Relaxed surfaces of PCl5 (P4/nmm)

Miller indices refer to the conventional cell with roughly a = 8.2 Å, c = 5.1 Å. A slab's termination, or an adsorbate's site, needn't be the most stable one. Unless it was free, the lattice is the bulk crystal's, which may come from another functional.

A (001) slab (30 Cl and 6 P atoms), relaxed in r2SCAN+rVV10:
36
Lattice="7.9671 0 0 0 7.9671 0 0 0 29.7701" pbc="T T F"
Cl 5.975 5.975 7.018
Cl 5.975 0.384 8.653
Cl 5.975 3.6 8.653
Cl 0.384 5.975 8.653
Cl 3.6 5.975 8.653
P 5.975 1.992 9.797
P 1.992 5.975 9.797
Cl 4.378 1.992 10.964
Cl 7.573 1.992 10.964
Cl 1.992 4.378 10.964
Cl 1.992 7.573 10.964
Cl 5.975 5.975 11.873
Cl 1.992 1.992 12.844
Cl 5.975 0.39 13.739
Cl 5.975 3.593 13.739
Cl 0.39 5.975 13.739
Cl 3.593 5.975 13.739
P 5.975 1.992 14.885
P 1.992 5.975 14.885
Cl 4.374 1.992 16.031
Cl 7.577 1.992 16.031
Cl 1.992 4.374 16.031
Cl 1.992 7.577 16.031
Cl 5.975 5.975 16.926
Cl 1.992 1.992 17.897
Cl 5.975 0.395 18.806
Cl 5.975 3.589 18.806
Cl 0.395 5.975 18.806
Cl 3.589 5.975 18.806
P 5.975 1.992 19.973
P 1.992 5.975 19.973
Cl 4.367 1.992 21.117
Cl 7.583 1.992 21.117
Cl 1.992 4.367 21.117
Cl 1.992 7.583 21.117
Cl 1.992 1.992 22.752

A (101) slab (30 Cl and 6 P atoms), relaxed in r2SCAN+rVV10:
36
Lattice="7.9671 0 0 0 9.4281 0 0 0 29.4007" pbc="T T F"
Cl 5.975 6.105 6.929
Cl 0.347 7.117 8.15
Cl 3.637 7.117 8.15
P 1.992 7.636 9.115
Cl 5.975 4.719 9.318
Cl 1.992 0.183 9.381
Cl 1.992 6.788 10.907
Cl 5.975 1.888 11.003
P 5.975 3.874 11.117
Cl 5.975 8.292 11.191
Cl 4.364 4.442 12.13
Cl 7.587 4.442 12.13
Cl 0.381 9.345 12.766
Cl 3.603 9.345 12.766
Cl 1.992 5.489 13.708
P 1.992 0.481 13.761
Cl 1.992 2.461 13.897
Cl 5.975 7.089 13.852
Cl 5.975 4.284 15.503
Cl 1.992 9.084 15.549
P 5.975 6.264 15.64
Cl 5.975 1.256 15.693
Cl 4.364 6.829 16.635
Cl 7.586 6.829 16.635
Cl 0.38 2.303 17.271
Cl 3.603 2.303 17.271
Cl 1.992 7.881 18.209
P 1.992 2.871 18.284
Cl 1.992 4.857 18.398
Cl 5.975 9.385 18.494
Cl 5.975 6.562 20.02
Cl 1.992 2.026 20.083
P 5.975 8.537 20.285
Cl 4.33 9.056 21.251
Cl 7.62 9.056 21.251
Cl 1.992 0.64 22.471

A (201) slab (40 Cl and 8 P atoms), relaxed in r2SCAN+rVV10 with the first 20 atoms held:
48
Lattice="7.9671 0 0 0 12.8502 0 0 0 26.9493" pbc="T T F"
Cl 0.39 12.203 11.202
Cl 3.594 12.203 11.202
Cl 1.992 2.142 11.365
P 1.992 0.251 11.912
P 5.975 6.676 11.912
Cl 5.975 4.785 12.459
Cl 4.373 7.574 12.621
Cl 7.577 7.574 12.621
Cl 5.975 10.726 13.071
Cl 5.975 1.833 13.163
Cl 1.992 9.048 13.787
Cl 1.992 0.155 13.878
Cl 0.39 3.308 14.328
Cl 3.594 3.308 14.328
Cl 1.992 6.097 14.49
P 1.992 4.206 15.037
P 5.975 10.631 15.037
Cl 5.975 8.74 15.585
Cl 4.373 11.529 15.747
Cl 7.577 11.529 15.747
Cl 5.975 2.904 6.634
Cl 5.975 6.477 7.105
Cl 0.372 7.948 7.928
Cl 3.612 7.948 7.928
Cl 1.992 10.726 7.963
P 5.975 2.854 8.609
P 1.992 8.843 8.605
Cl 5.975 0.948 9.156
Cl 4.342 3.733 9.289
Cl 7.608 3.733 9.289
Cl 5.975 6.751 9.945
Cl 5.975 10.837 10.056
Cl 1.992 5.009 10.53
Cl 1.992 8.91 10.573
Cl 5.975 1.971 16.376
Cl 5.975 5.872 16.419
Cl 1.992 0.045 16.893
Cl 1.992 4.131 17.004
Cl 0.359 7.149 17.661
Cl 3.625 7.149 17.661
Cl 1.992 9.934 17.794
P 5.975 2.039 18.344
P 1.992 8.028 18.341
Cl 5.975 0.156 18.986
Cl 4.356 2.934 19.021
Cl 7.595 2.934 19.021
Cl 1.992 4.404 19.844
Cl 1.992 7.978 20.315

A (111) slab (30 Cl and 6 P atoms), relaxed in r2SCAN+rVV10:
36
Lattice="9.4281 0 0 2.6955 9.0345 0 0 0 24.3697" pbc="T T F"
Cl 7.634 3.534 6.725
Cl 5.569 6.305 6.725
Cl 3.972 2.96 8.114
Cl 3.008 0.1 8.201
Cl 0.956 2.854 8.201
P 8.419 2.737 8.36
P 5.03 7.285 8.36
Cl 7.805 0.86 8.51
Cl 3.055 7.233 8.51
Cl 9.693 7.223 9.056
Cl 7.809 3.743 9.936
Cl 5.82 6.413 9.936
Cl 4.982 1.596 10.578
Cl 2.953 4.317 10.578
Cl 1.318 0.983 11.946
Cl 7.692 0.803 12.087
Cl 2.969 7.142 12.087
P 5.73 0.737 12.185
P 2.345 5.28 12.185
Cl 9.81 5.214 12.283
Cl 7.801 7.91 12.283
Cl 6.756 5.034 12.424
Cl 5.121 1.699 13.791
Cl 3.093 4.421 13.791
Cl 9.693 2.274 14.434
Cl 4.95 8.638 14.434
Cl 10.505 7.828 15.314
Cl 9.697 5.157 15.859
Cl 7.714 7.818 15.859
P 9.083 3.28 16.009
P 5.74 7.766 16.009
Cl 7.118 3.163 16.169
Cl 5.066 5.917 16.169
Cl 4.102 3.057 16.256
Cl 9.868 2.483 17.644
Cl 5.201 8.746 17.644

A (100) slab (20 Cl and 4 P atoms), relaxed in r2SCAN+rVV10:
24
Lattice="5.0412 0 0 0 7.9671 0 0 0 28.7943" pbc="T T F"
Cl 0.35 5.975 6.684
Cl 3.235 4.342 8.392
P 4.343 5.975 8.378
Cl 3.235 7.608 8.392
Cl 1.475 1.992 8.701
Cl 0.566 5.975 9.877
Cl 3.465 1.992 10.831
Cl 2.671 5.975 12.004
Cl 0.79 0.384 12.32
Cl 0.79 3.6 12.32
P 4.693 1.992 12.364
Cl 3.659 1.992 14.053
Cl 1.382 5.975 14.742
P 0.348 5.975 16.43
Cl 4.251 4.367 16.475
Cl 4.251 7.583 16.475
Cl 2.37 1.992 16.79
Cl 1.576 5.975 17.963
Cl 4.476 1.992 18.917
Cl 3.566 5.975 20.094
Cl 1.806 0.359 20.402
P 0.698 1.992 20.416
Cl 1.806 3.625 20.402
Cl 4.691 1.992 22.11
